Relaxed surfaces of LaCaAg2O4 (P4/mmm)

Miller indices refer to the conventional cell with roughly a = 4.2 Å, c = 6.3 Å. A slab's termination, or an adsorbate's site, needn't be the most stable one. Unless it was free, the lattice is the bulk crystal's, which may come from another functional.

A (102) slab (10 Ag, 5 Ca, 5 La and 20 O atoms), relaxed in PBEsol with the first 16 atoms held:
40
Lattice="4.2126 0 0 0 10.5516 0 0 0 27.1108" pbc="T T F"
Ag 2.106 1.162 11.618
O 0 6.442 11.624
O 0 1.206 11.677
La 0 3.824 11.65
Ag 2.106 6.486 11.683
Ca 0 9.1 11.65
O 2.106 4.761 12.892
O 2.106 10.076 12.945
La 0 0.461 14.187
O 0 3.079 14.16
Ag 2.106 3.123 14.219
Ca 0 5.736 14.187
O 0 8.394 14.213
Ag 2.106 8.35 14.155
O 2.106 1.397 15.428
O 2.106 6.712 15.481
O 2.106 1.006 8.337
O 2.106 6.441 8.253
Ca 0 1.417 8.983
La 0 6.986 9.054
Ag 2.106 4.551 9.17
Ag 2.106 9.768 9.245
O 0 4.497 9.342
O 0 9.575 9.355
O 2.106 3.037 10.593
O 2.106 8.259 10.621
Ca 0 2.57 16.507
La 0 7.722 16.603
O 0 10.168 16.673
Ag 2.106 4.806 16.775
O 0 4.975 16.751
Ag 2.106 10.198 16.963
O 0 2.447 18.71
O 0 7.327 18.817
Ag 2.106 2.594 18.936
Ca 0 0.182 19.131
Ag 2.106 8.016 19.14
La 0 5.011 19.378
O 2.106 10.213 19.383
O 2.106 4.715 20.076

A (102) slab (10 Ag, 5 Ca, 5 La and 20 O atoms), relaxed in PBEsol with the first 10 atoms held:
40
Lattice="4.2126 0 0 0 10.5516 0 0 0 28.3732" pbc="T T F"
O 2.106 4.761 12.892
O 2.106 10.076 12.945
La 0 0.461 14.187
O 0 3.079 14.16
Ag 2.106 3.123 14.219
Ca 0 5.736 14.187
O 0 8.394 14.213
Ag 2.106 8.35 14.155
O 2.106 1.397 15.428
O 2.106 6.712 15.481
O 2.106 7.105 8.229
Ag 2.106 4.229 8.807
La 0 6.695 8.946
Ag 2.106 9.09 8.94
O 2.106 0.544 9.112
O 0 4.317 9.139
Ca 0 1.029 9.339
O 0 9.117 9.472
O 2.106 3.004 10.695
O 0 6.597 11.446
La 0 3.751 11.543
Ag 2.106 6.646 11.633
O 0 1.041 11.729
Ag 2.106 1.175 11.673
Ca 0 9.009 11.733
Ca 0 2.464 16.64
O 0 10.432 16.644
Ag 2.106 4.827 16.74
Ag 2.106 10.298 16.7
La 0 7.722 16.831
O 0 4.876 16.927
O 2.106 8.469 17.679
O 0 2.356 18.901
Ca 0 10.444 19.034
O 0 7.156 19.234
O 2.106 0.377 19.261
Ag 2.106 2.383 19.433
La 0 4.778 19.427
Ag 2.106 7.244 19.567
O 2.106 4.368 20.144

A (103) slab (24 Ag, 12 Ca, 12 La and 48 O atoms), relaxed in PBEsol with the first 34 atoms held:
96
Lattice="4.2126 0 0 0 28.2889 0 0 0 26.9914" pbc="T T F"
Ca 0 8.043 11.604
Ca 0 22.188 11.604
O 2.106 3.551 12.047
Ag 2.106 10.62 12.041
O 2.106 17.696 12.047
Ag 2.106 24.765 12.041
O 0 10.653 12.106
O 0 24.798 12.106
La 0 13.234 12.55
La 0 27.378 12.55
O 0 1.669 12.993
O 0 15.814 12.993
Ag 2.106 1.702 13.059
O 2.106 8.771 13.052
Ag 2.106 15.847 13.059
O 2.106 22.916 13.052
Ca 0 4.279 13.496
Ca 0 18.424 13.496
Ag 2.106 6.856 13.933
O 2.106 13.932 13.939
Ag 2.106 21.001 13.933
O 2.106 28.076 13.939
O 0 6.889 13.998
O 0 21.034 13.998
La 0 9.47 14.442
La 0 23.614 14.442
O 2.106 5.007 14.944
O 0 12.05 14.885
O 2.106 19.152 14.944
O 0 26.194 14.885
Ag 2.106 12.083 14.95
Ag 2.106 26.227 14.95
Ca 0 0.515 15.388
Ca 0 14.66 15.388
O 2.106 0.641 7.734
Ca 0 0.919 7.942
O 2.106 21.113 7.924
O 2.106 6.434 7.987
Ag 2.106 18.011 8.109
Ag 2.106 3.102 8.199
O 0 18.174 8.4
O 0 3.354 8.49
La 0 20.501 8.516
La 0 5.915 8.612
Ag 2.106 23.017 8.801
Ag 2.106 8.335 8.965
O 2.106 25.038 9.134
O 0 8.283 9.365
O 0 22.842 9.447
O 2.106 10.282 9.527
O 2.106 16.191 9.452
Ag 2.106 27.76 9.556
Ca 0 25.134 9.715
Ca 0 10.915 9.768
O 0 0.662 10.229
Ag 2.106 14.292 10.194
O 0 14.3 10.375
La 0 16.747 10.371
La 0 2.713 10.839
O 0 20.051 10.929
O 0 5.644 11.016
Ag 2.106 19.761 11.104
Ag 2.106 5.714 11.228
O 2.106 12.621 11.356
O 2.106 26.866 11.459
O 2.106 24.126 15.532
O 2.106 10.082 15.636
Ag 2.106 16.989 15.764
Ag 2.106 2.942 15.888
O 0 17.059 15.976
O 0 2.652 16.063
La 0 19.99 16.152
La 0 5.956 16.621
O 0 8.403 16.617
Ag 2.106 8.411 16.798
O 0 22.041 16.763
Ca 0 11.789 17.223
Ca 0 25.858 17.276
Ag 2.106 23.233 17.436
O 2.106 6.512 17.539
O 2.106 12.421 17.464
O 0 28.15 17.544
O 0 14.42 17.626
O 2.106 25.954 17.858
Ag 2.106 14.368 18.027
Ag 2.106 27.975 18.19
La 0 16.788 18.379
La 0 2.202 18.475
O 0 19.35 18.501
O 0 4.529 18.591
Ag 2.106 19.601 18.792
Ag 2.106 4.692 18.883
O 2.106 16.269 19.004
Ca 0 21.784 19.049
O 2.106 1.59 19.067
O 2.106 22.062 19.257

A (211) slab (24 Ag, 12 Ca, 12 La and 48 O atoms), relaxed in PBEsol with the first 34 atoms held:
96
Lattice="8.7089 0 0 -3.5172 14.3332 0 0 0 26.477" pbc="T T F"
Ca 2.317 4.452 11.432
Ca 4.913 11.619 11.432
Ag 5.484 3.439 11.895
O 6.787 7.027 11.893
O 2.48 7.068 11.875
Ag -0.629 10.606 11.895
O 0.674 14.194 11.893
O 5.076 14.235 11.875
La 0 2.476 12.335
La 2.596 9.643 12.335
Ag 3.225 1.513 12.776
O 0.115 5.051 12.796
O 4.518 5.092 12.778
Ag 5.821 8.68 12.776
O 2.711 12.217 12.796
O -1.595 12.259 12.778
Ca 6.392 0.5 13.239
Ca 0.279 7.667 13.239
O 2.153 3.075 13.699
O 6.556 3.116 13.681
Ag 3.446 6.654 13.701
O 4.749 10.241 13.699
O 0.443 10.282 13.681
Ag -2.667 13.82 13.701
La 6.671 5.69 14.142
La 0.558 12.857 14.142
O -0.115 1.14 14.584
O 4.191 1.099 14.603
Ag 1.188 4.727 14.582
O -1.922 8.265 14.603
O 2.48 8.306 14.584
Ag 3.783 11.894 14.582
Ca 4.354 3.714 15.045
Ca -1.759 10.881 15.045
Ca 6.907 7.074 7.673
O 2.226 10.778 7.682
Ag 3.531 9.286 7.956
O -0.015 8.143 8.051
Ca 2.845 12.823 8.148
Ag 3.21 3.897 8.443
O 5.067 7.981 8.35
O 6.338 0.851 8.501
O 2.418 0.635 8.633
Ag 1.38 6.927 8.908
La 0.406 10.23 8.853
La 6.81 3.199 9.015
O 6.446 5.491 9.043
Ag 1.215 2.178 9.109
Ag 5.976 9.656 9.198
O 0.765 12.805 9.262
O 4.767 12.785 9.472
O 2.84 5.669 9.581
Ca 4.416 0.979 9.744
O 4.727 3.216 9.877
Ag 7.522 0.243 10.14
O -1.677 11.146 10.129
O 0.124 3.606 10.16
La -1.569 13.514 10.234
La 4.671 6.821 10.434
Ag -0.765 5.607 10.748
O 0.783 9.349 10.989
Ag 1.778 12.456 10.984
O 4.534 9.279 11.133
O 6.675 1.807 11.187
O 2.139 1.967 11.184
O 4.533 6.199 15.293
O -0.004 6.359 15.29
O -1.38 13.22 15.344
Ag 1.376 10.043 15.493
O 2.371 13.15 15.488
Ag 7.436 2.56 15.729
La 2 1.346 16.043
La 4.723 8.986 16.243
O 6.547 4.56 16.317
Ag -0.85 7.924 16.337
O 4.831 11.354 16.348
O 1.944 4.951 16.6
Ca 2.255 7.188 16.733
O 3.831 2.498 16.896
O -1.613 9.714 17.005
O 2.389 9.695 17.215
Ag -2.822 12.844 17.279
O 0.225 2.676 17.434
Ag 5.456 5.989 17.368
La -0.138 4.968 17.462
Ag 5.292 1.239 17.569
La 2.748 12.27 17.624
O 4.253 7.532 17.844
Ag 3.461 4.269 18.034
O 0.333 7.315 17.976
O 1.604 0.186 18.127
Ca 0.309 9.677 18.329
O 6.686 0.024 18.427
Ag -0.377 13.214 18.521
Ca -0.236 1.093 18.804
O 0.928 11.722 18.795

A (101) slab (12 Ag, 6 Ca, 6 La and 24 O atoms), relaxed in PBEsol with the first 18 atoms held:
48
Lattice="7.6222 0 0 0 8.4252 0 0 0 26.1723" pbc="T T F"
Ca 0.319 0 11.331
Ca 0.319 4.213 11.331
O 5.426 0 12.19
O 1.67 2.106 12.227
Ag 5.487 2.106 12.231
O 5.426 4.213 12.19
O 1.67 6.319 12.227
Ag 5.487 6.319 12.231
La 2.966 0 13.086
La 2.966 4.213 13.086
Ag 0.445 2.106 13.942
O 4.262 2.106 13.946
Ag 0.445 6.319 13.942
O 4.262 6.319 13.946
O 0.506 0 13.982
O 0.506 4.213 13.982
Ca 5.613 0 14.842
Ca 5.613 4.213 14.842
Ca 2.446 0 8.309
Ag 0.253 2.172 8.643
Ag 0.253 6.253 8.643
O 4.033 1.601 8.655
O 4.033 6.824 8.655
O 0.182 0 8.846
O 7.447 4.213 8.942
La 5.384 0 9.583
La 5.172 4.213 9.636
Ag 2.794 2.12 10.365
Ag 2.794 6.305 10.365
O 6.526 2.215 10.485
O 6.526 6.21 10.485
O 2.575 0 10.628
O 2.941 4.213 10.667
O 2.991 0 15.505
O 3.357 4.213 15.544
O 7.028 1.998 15.687
O 7.028 6.428 15.687
Ag 3.138 2.092 15.807
Ag 3.138 6.333 15.807
La 0.76 0 16.536
La 0.548 4.213 16.589
O 6.107 0 17.231
O 5.75 4.213 17.327
Ag 5.678 2.041 17.529
O 1.899 2.612 17.517
O 1.899 5.813 17.517
Ag 5.678 6.384 17.529
Ca 3.486 4.213 17.863
